Relaxed point defects in ZrW3O8 (P63mc)

Each is one defect in a periodic cell, named by the atoms that it adds and removes. Nearby atoms may have rearranged, and its site needn't be the most stable one. Unless it was free, the lattice is the bulk crystal's, which may come from another functional.

W in place of one O atom (O47W19Zr6, charge -2), loosely relaxed in r2SCAN:
72
Lattice="8.6069 4.9692 0 0 9.9384 0 0 0 10.3185" pbc="T T T"
Zr 2.738 1.584 0.031
Zr 5.854 6.56 0.032
Zr 8.606 11.746 0.031
O 2.826 3.288 1.293
O 1.435 5.844 1.281
O 4.342 5.774 1.283
O 5.779 8.264 1.282
O 4.264 10.747 1.284
O 7.174 10.819 1.291
O 1.469 0.851 1.483
O 7.134 5.822 1.482
O 0 8.242 1.484
O 5.695 3.291 1.557
O -0.001 3.365 1.558
O 2.914 8.259 1.558
W 4.112 4.209 2.506
W 1.584 4.278 2.505
W 2.906 6.429 2.505
W 4.496 9.18 2.505
W 7.019 9.246 2.507
W 5.697 11.4 2.506
W 7.297 4.217 2.677
W 8.605 6.484 2.679
W 1.312 9.184 2.685
O 4.385 2.535 3.697
O 1.378 2.673 3.703
O 5.605 4.824 3.711
O 0 4.878 3.696
O 1.625 7.414 3.702
O 4.225 7.501 3.694
O 7.233 7.646 3.71
O 3.001 9.797 3.701
O 6.983 12.383 3.705
O 2.868 4.973 3.94
O 5.736 9.941 3.941
W 8.604 4.972 4.69
Zr 0.007 3.329 5.137
Zr 2.892 8.272 5.136
Zr 5.728 13.241 5.138
O 7.278 4.212 6.277
O 8.6 6.504 6.277
O 1.332 9.172 6.274
O 1.408 4.139 6.528
O 4.324 4.117 6.531
O 2.88 6.655 6.531
O 4.286 9.09 6.532
O 7.206 9.107 6.531
O 5.728 11.623 6.529
O 2.845 1.645 6.767
O 5.759 6.616 6.771
O 0.001 6.656 6.768
W 1.257 0.725 7.759
W 2.864 3.496 7.751
W 1.596 5.714 7.753
W 4.149 5.699 7.752
W 7.35 5.698 7.766
W 0.003 8.492 7.759
W 5.749 8.469 7.751
W 4.459 10.673 7.753
W 7.013 10.684 7.751
O 1.524 2.447 8.896
O 4.146 2.394 8.918
O 5.729 5.066 8.897
O 0.003 5.153 8.917
O 1.355 7.401 8.905
O 4.463 7.364 8.918
O 7.085 7.417 8.9
O 2.878 10.036 8.903
O 7.253 12.369 8.895
O 0.002 0.002 9.219
O 2.868 4.969 9.176
O 5.74 9.943 9.176

W in place of one O atom (O47W19Zr6, charge +1, atomic moments summing to 0.9 μB), loosely relaxed in r2SCAN:
72
Lattice="8.6069 4.9692 0 0 9.9384 0 0 0 10.3185" pbc="T T T"
Zr 2.703 1.567 0.03
Zr 5.889 6.54 0.026
Zr 8.602 11.784 0.029
O 2.812 3.274 1.277
O 4.367 5.774 1.281
O 1.423 5.873 1.279
O 5.792 8.242 1.281
O 4.234 10.742 1.278
O 7.179 10.839 1.277
O 1.419 0.823 1.555
O 5.703 3.295 1.556
O 0 3.356 1.556
O 7.179 5.796 1.551
O -0.001 8.3 1.554
O 2.902 8.265 1.56
W 4.107 4.208 2.482
W 1.588 4.282 2.479
W 2.908 6.425 2.48
W 4.499 9.181 2.48
W 7.018 9.25 2.482
W 5.695 11.396 2.479
W 7.261 4.201 2.728
W 8.601 6.523 2.73
W 1.34 9.166 2.735
O 4.311 2.492 3.649
O 0 4.962 3.648
O 4.297 7.46 3.645
O 1.322 2.708 3.748
O 6.925 12.412 3.747
O 5.6 4.761 3.755
O 1.686 7.446 3.756
O 7.287 7.682 3.757
O 3.004 9.729 3.755
O 2.867 4.972 3.918
O 5.736 9.943 3.918
W 8.602 4.973 4.719
Zr 0.009 3.598 5.152
Zr 3.122 8.14 5.153
Zr 5.498 13.106 5.151
O 0.003 1.615 6.199
O 7.212 4.163 6.199
O 1.399 9.133 6.197
O 1.431 4.133 6.577
O 4.317 4.138 6.575
O 2.866 6.636 6.576
O 4.295 9.113 6.576
O 7.184 9.104 6.575
O 5.744 11.606 6.577
O 5.714 6.642 6.749
O 2.895 1.672 6.751
O 0.002 6.598 6.751
W 7.329 5.71 7.645
W 0.004 8.462 7.643
W 1.283 10.677 7.642
W 2.874 3.496 7.791
W 1.593 5.709 7.793
W 4.148 5.706 7.788
W 5.742 8.466 7.788
W 4.462 10.679 7.793
W 7.018 10.675 7.789
O 1.491 2.388 8.848
O 7.286 12.425 8.848
O 5.795 5.07 8.854
O 7.116 7.357 8.855
O 1.322 7.456 8.855
O 2.812 10.037 8.854
O 4.119 2.379 8.972
O 0.001 5.185 8.97
O 4.487 7.35 8.963
O 0.002 0.002 9.067
O 2.872 4.971 9.219
O 5.741 9.939 9.219

W in place of one O atom (O47W19Zr6, charge +3, atomic moments summing to 1 μB), loosely relaxed in r2SCAN:
72
Lattice="8.6069 4.9692 0 0 9.9384 0 0 0 10.3185" pbc="T T T"
Zr 5.82 6.56 0.039
Zr 0.122 6.575 0.052
O 2.959 3.253 1.346
O 5.772 8.254 1.325
O 1.501 10.707 1.309
O 7.215 10.756 1.323
O 4.32 5.833 1.37
O 7.184 5.783 1.44
O 4.302 10.766 1.422
O 8.593 13.221 1.362
O 1.457 5.778 1.487
O 0.092 3.26 1.595
O 2.914 8.253 1.618
O 5.772 13.233 1.617
W 4.173 4.267 2.549
W 1.265 9.164 2.548
W 4.557 9.15 2.544
W 7.081 9.168 2.534
W 5.831 11.362 2.542
W 0.177 1.513 2.639
W 2.866 6.435 2.564
W 7.343 14.17 2.561
W 1.646 3.946 2.721
O 0.07 4.755 3.723
O 5.738 4.814 3.74
O 1.571 7.54 3.747
O 7.382 7.486 3.716
O 4.313 2.509 3.803
O 4.171 7.583 3.752
O 2.845 9.933 3.797
O 6.997 12.474 3.753
O 2.918 5.028 4.017
O 5.831 9.889 3.976
O 8.602 14.835 4.009
W 2.513 1.877 4.315
Zr 5.853 3.416 5.26
Zr 2.842 8.144 5.262
Zr 8.369 8.409 5.265
O 2.707 1.769 6.356
O 1.365 4.184 6.491
O 4.293 4.161 6.491
O 8.547 6.661 6.479
O 1.418 9.114 6.497
O 4.285 9.109 6.48
O 5.741 11.626 6.487
O 7.168 4.148 6.57
O 2.861 6.635 6.565
O 7.139 9.142 6.671
O 5.703 6.658 6.79
O 8.567 11.619 6.798
W 1.22 0.775 7.676
W 2.812 3.535 7.675
W 7.316 5.756 7.749
W 4.434 10.7 7.675
W 1.547 5.703 7.751
W 4.137 5.695 7.768
W 0.011 8.484 7.778
W 5.642 8.489 7.795
W 6.952 10.758 7.802
O 1.543 2.427 8.829
O 4.14 2.437 8.787
O 2.835 10.11 8.783
O 5.739 5.088 8.9
O 1.34 7.399 8.909
O 4.406 7.358 8.942
O 7.03 7.419 8.917
O 8.575 10.083 8.921
O 7.322 12.385 8.958
O 0.022 0.063 9.164
O 2.834 4.931 9.163
O 5.597 10.023 9.184
Zr 2.875 11.593 10.287

W in place of one O atom (O47W19Zr6, charge +7, atomic moments summing to 0.9 μB), loosely relaxed in r2SCAN:
72
Lattice="8.6069 4.9692 0 0 9.9384 0 0 0 10.3185" pbc="T T T"
Zr 0.199 6.525 0.103
Zr 5.923 6.508 0.099
O 4.334 5.82 1.34
O 5.793 8.231 1.327
O 7.245 10.746 1.325
O 8.605 13.216 1.34
O 2.948 3.222 1.383
O 1.547 10.741 1.378
O 4.331 10.751 1.406
O 1.463 5.765 1.535
O 7.217 5.792 1.525
O 0.117 3.248 1.606
O 2.925 8.251 1.601
O 5.792 13.222 1.602
W 4.185 4.261 2.514
W 2.906 6.459 2.547
W 4.584 9.144 2.535
W 1.273 9.156 2.517
W 7.101 9.153 2.537
W 5.851 11.338 2.533
W 7.339 14.134 2.545
W 0.243 1.546 2.712
W 1.653 3.972 2.721
O 5.716 4.81 3.697
O 1.563 7.554 3.701
O 4.163 7.573 3.744
O 7 12.487 3.743
O 4.309 2.499 3.792
O 0.107 4.727 3.755
O 7.435 7.485 3.756
O 2.859 9.931 3.79
O 2.921 5.066 3.984
O 5.851 9.876 3.98
O 8.554 14.814 3.986
W 2.589 1.823 4.376
Zr 5.861 3.46 5.241
Zr 2.802 8.106 5.242
Zr 8.238 8.498 5.363
O 2.736 1.736 6.332
O 1.336 4.163 6.485
O 4.267 4.158 6.479
O 8.541 6.704 6.483
O 1.402 9.136 6.481
O 4.218 9.094 6.486
O 5.712 11.681 6.486
O 7.16 4.166 6.582
O 2.845 6.628 6.582
O 5.706 6.708 6.759
O 7.047 9.186 6.845
O 8.524 11.583 6.76
W 4.414 10.706 7.613
W 1.218 0.793 7.666
W 2.794 3.52 7.668
W 1.533 5.689 7.735
W 7.318 5.772 7.733
W 4.116 5.656 7.751
W 5.486 8.376 7.835
W 0.029 8.516 7.752
W 6.968 10.943 7.836
O 4.152 2.41 8.75
O 2.858 10.108 8.747
O 1.554 2.417 8.837
O 5.712 5.12 8.888
O 1.292 7.404 8.891
O 6.979 7.411 8.897
O 8.55 10.131 8.898
O 4.358 7.401 8.963
O 7.247 12.405 8.967
O 0.029 0.075 9.148
O 2.821 4.91 9.149
O 5.743 9.938 9.085
Zr 2.895 11.577 10.281

W in place of one O atom (O47W19Zr6, charge -1, atomic moments summing to 0.9 μB), loosely relaxed in r2SCAN:
72
Lattice="8.6069 4.9692 0 0 9.9384 0 0 0 10.3185" pbc="T T T"
Zr 2.721 1.576 0.025
Zr 5.87 6.551 0.025
Zr 8.604 11.763 0.025
O 2.823 3.282 1.289
O 4.351 5.776 1.284
O 1.428 5.854 1.283
O 5.781 8.255 1.284
O 4.253 10.748 1.285
O 7.177 10.824 1.288
O 1.452 0.84 1.505
O 7.149 5.813 1.504
O 0 8.262 1.506
O 5.697 3.291 1.558
O 0 3.362 1.559
O 2.911 8.259 1.56
W 4.112 4.21 2.499
W 1.587 4.276 2.497
W 2.904 6.427 2.497
W 4.495 9.182 2.496
W 7.018 9.244 2.499
W 5.699 11.399 2.497
W 7.288 4.212 2.688
W 8.605 6.493 2.69
W 1.318 9.179 2.697
O 4.355 2.518 3.679
O 1.351 2.684 3.724
O 5.608 4.797 3.73
O -0.001 4.912 3.679
O 1.65 7.43 3.727
O 4.255 7.484 3.675
O 7.258 7.656 3.73
O 2.999 9.768 3.726
O 6.959 12.399 3.725
O 2.868 4.972 3.933
O 5.737 9.941 3.933
W 8.602 4.973 4.705
Zr 0.005 3.446 5.15
Zr 2.993 8.215 5.15
Zr 5.628 13.185 5.15
O 7.23 4.183 6.23
O 8.602 6.559 6.228
O 1.377 9.146 6.221
O 1.418 4.145 6.549
O 5.728 11.612 6.549
O 4.312 4.122 6.55
O 2.882 6.642 6.55
O 4.298 9.096 6.551
O 7.196 9.117 6.551
O 2.866 1.657 6.761
O 0.001 6.633 6.761
O 5.74 6.628 6.765
W 7.345 5.701 7.71
W 0.004 8.483 7.703
W 1.265 10.667 7.702
W 2.863 3.495 7.772
W 1.596 5.716 7.773
W 4.151 5.699 7.771
W 5.75 8.468 7.772
W 4.458 10.673 7.774
W 7.013 10.686 7.771
O 1.51 2.425 8.88
O 4.137 2.39 8.939
O 5.755 5.067 8.884
O 0.002 5.164 8.938
O 1.343 7.422 8.889
O 4.47 7.36 8.936
O 7.097 7.394 8.886
O 2.854 10.036 8.887
O 7.265 12.392 8.879
O 0.004 0.001 9.147
O 2.869 4.97 9.199
O 5.74 9.943 9.199
